Relaxed surfaces of SnPdF6 (R-3)

Miller indices refer to the conventional cell with roughly a = 5.1 Å, c = 14.6 Å. A slab's termination, or an adsorbate's site, needn't be the most stable one. Unless it was free, the lattice is the bulk crystal's, which may come from another functional.

A (01-12) slab (18 F, 3 Pd and 3 Sn atoms, net moment 6 μB), relaxed in r2SCAN:
24
Lattice="5.1818 0 0 0 5.6994 0 0 0 25.5297" pbc="T T F"
F 0.826 0.791 7.199
F 4.278 2.694 8.383
F 3.573 5.667 8.416
Sn 0.022 1.001 8.909
Pd 2.596 3.868 9.001
F 1.579 2.075 9.558
F 0.867 5.004 9.557
F 4.444 1.219 10.733
F 3.389 4.091 10.967
F 1.76 0.332 12.203
F 0.982 3.341 12.201
Pd 0 1.482 12.765
Sn 2.591 4.332 12.765
F 3.421 2.633 13.326
F 4.2 5.323 13.329
F 1.792 4.573 14.563
F 0.738 1.746 14.797
F 3.603 0.89 15.972
F 4.314 3.66 15.973
Pd 2.586 4.796 16.529
Sn 5.16 1.964 16.62
F 0.903 0.271 17.146
F 1.609 2.997 17.114
F 4.356 2.174 18.331

A (0001) slab (36 F, 6 Pd and 6 Sn atoms, net moment 8 μB), relaxed in r2SCAN:
48
Lattice="5.1818 0 0 0 8.9751 0 0 0 28.8332" pbc="T T F"
F 3.357 0.526 8.037
F 4.111 6.734 8.318
Pd 5.035 8.514 8.317
F 0.862 1.283 8.429
F 0.735 4.498 8.405
F 3.153 3.181 8.453
F 1.354 7.303 8.706
Sn 2.55 1.712 9.48
Sn 0.214 5.822 9.64
F 2.029 0.131 10.578
F 4.206 1.614 10.592
F 4.365 4.556 10.744
F 1.671 2.898 10.784
F 1.773 5.838 10.85
F 4.578 7.215 10.824
Pd 2.694 7.48 11.938
Pd 5.12 2.984 12.033
F 3.365 5.884 13.247
F 0.932 7.688 13.234
F 3.621 8.964 13.202
F 0.765 1.467 13.345
F 3.372 3.072 13.285
F 0.949 4.438 13.316
Sn 0 0 14.417
Sn 2.591 4.488 14.417
F 4.233 4.537 15.517
F 1.81 5.903 15.548
F 4.417 7.508 15.488
F 1.561 0.011 15.631
F 4.249 1.287 15.599
F 1.817 3.091 15.586
Pd 0.062 5.991 16.8
Pd 2.488 1.495 16.895
F 0.604 1.76 18.009
F 3.409 3.137 17.983
F 3.511 6.077 18.049
F 0.817 4.419 18.089
F 0.976 7.361 18.242
F 3.152 8.844 18.255
Sn 4.967 3.153 19.194
Sn 2.632 7.263 19.353
F 3.828 1.672 20.127
F 4.447 4.477 20.429
F 2.028 5.795 20.381
F 4.32 7.693 20.405
Pd 0.147 0.461 20.516
F 1.071 2.241 20.515
F 1.824 8.449 20.796

A (10-11) slab (36 F, 6 Pd and 6 Sn atoms, net moment 8 μB), relaxed in r2SCAN:
48
Lattice="5.1818 0 0 0 10.1529 0 0 0 27.1449" pbc="T T F"
F 4.606 0.572 7.642
F 2.821 3.657 7.836
F 1.311 6.085 7.794
F 1.365 8.881 8.449
F 3.94 5.965 8.549
Pd 0.051 7.424 8.558
Sn 2.342 4.923 9.141
F 1.807 1.49 9.24
Sn 0.324 0.311 9.28
F 4.085 8.812 9.51
F 0.621 4.14 9.67
F 1.958 6.506 10.323
F 4.367 1.445 10.419
F 3.257 4.201 10.741
F 0.985 9.549 10.944
Pd 2.673 8.277 11.361
Pd 5.069 3.2 11.453
F 4.343 7.016 11.886
F 1.707 2.117 12.003
F 3.349 9.989 12.487
F 0.728 4.857 12.598
F 1.603 7.478 13.107
F 4.2 2.415 13.253
Sn 2.591 1.322 13.572
Sn 0 6.399 13.572
F 0.982 0.23 13.892
F 3.578 5.32 14.038
F 4.454 7.941 14.547
F 1.833 2.809 14.658
F 3.474 0.527 15.141
F 0.839 5.782 15.259
Pd 0.113 9.598 15.692
Pd 2.509 4.521 15.784
F 4.197 3.249 16.2
F 1.925 8.597 16.404
F 0.815 1.199 16.726
F 3.224 6.292 16.822
F 4.561 8.658 17.475
F 1.097 3.985 17.635
F 3.375 1.154 17.905
Sn 4.858 2.334 17.864
Sn 2.84 7.875 18.003
Pd 5.131 5.373 18.587
F 1.242 6.832 18.596
F 3.816 3.916 18.696
F 2.361 9.14 19.309
F 3.87 6.712 19.351
F 0.576 2.073 19.502

A (11-26) slab (72 F, 12 Pd and 12 Sn atoms, net moment 16 μB), relaxed in r2SCAN:
96
Lattice="8.9751 0 0 -2.9917 14.1963 0 0 0 27.0075" pbc="T T F"
F 6.34 3.493 7.19
F 0.351 10.585 7.194
F 4.664 5.361 8.685
F -1.319 12.46 8.688
F 7.5 5.509 8.818
F 1.516 12.605 8.818
Sn 6.067 4.1 8.97
F 1.109 6.518 9.005
Sn 0.082 11.197 8.974
F 4.1 13.612 9.003
Pd 4.885 0.407 9.272
F 4.881 2.511 9.334
Pd -1.098 7.506 9.274
F -1.105 9.61 9.341
F 7.611 2.832 9.483
F 1.626 9.93 9.487
F 3.13 0.582 10.543
F 6.122 7.681 10.545
F -0.055 0.617 10.681
F 2.937 7.717 10.685
Pd 0.139 2.66 10.772
Pd 3.13 9.759 10.775
F 6.03 4.5 10.937
F 0.297 4.705 10.941
Sn 1.555 6.285 10.892
F 0.046 11.599 10.94
F 3.287 11.804 10.942
Sn 4.547 13.381 10.891
F 2.992 4.953 10.979
F 5.983 12.049 10.98
F 6 0.458 11.051
F 0.016 7.556 11.054
F 1.669 2.392 12.056
F 4.661 9.491 12.057
F 4.408 2.387 12.232
F -1.577 9.486 12.239
Sn 3.055 0.971 12.493
Pd 4.533 4.53 12.495
Sn 6.046 8.069 12.495
Pd -1.452 11.629 12.497
F 7.549 2.262 12.594
F 1.562 9.36 12.596
F 4.631 6.698 12.702
F -1.352 13.798 12.701
F 1.487 6.369 12.859
F 7.361 6.656 12.939
F 4.479 13.469 12.857
F 1.377 13.754 12.937
F 6.08 4.192 13.996
F 0.094 11.292 13.997
F 2.981 4.48 14.079
F 5.969 11.577 14.08
F -0.167 4.15 14.232
F 2.822 11.25 14.233
F 2.901 1.487 14.341
F 5.888 8.58 14.344
Sn 7.394 2.78 14.442
Pd -0.068 6.32 14.441
Sn 1.407 9.879 14.443
Pd 2.923 13.418 14.439
F 6.041 1.365 14.703
F 0.056 8.462 14.707
F -0.195 1.359 14.882
F 2.794 8.46 14.883
F 4.451 3.294 15.883
F -1.536 10.393 15.886
Sn 2.911 4.566 16.046
F 1.471 5.894 15.957
F 4.167 6.147 15.998
F 7.41 6.352 15.999
Sn 5.9 11.667 16.047
F 4.463 12.997 15.957
F -1.814 13.244 15.997
F 1.425 13.449 15.997
Pd 1.336 1.092 16.164
Pd 4.325 8.192 16.167
F 1.53 3.133 16.251
F 4.519 10.235 16.255
F 7.32 3.169 16.392
F 1.333 10.269 16.393
F 2.84 0.922 17.452
F 5.829 8.019 17.455
F 5.571 1.238 17.599
F -0.417 8.34 17.606
Pd 5.565 3.342 17.663
Pd -0.421 10.445 17.666
F 3.357 4.331 17.933
F 6.349 11.434 17.935
Sn 7.372 6.75 17.967
Sn 1.391 13.849 17.964
F 5.94 5.34 18.116
F -0.045 12.443 18.12
F 2.79 12.582 18.247
F -0.199 5.49 18.253
F 4.115 0.262 19.744
F 7.098 7.354 19.748
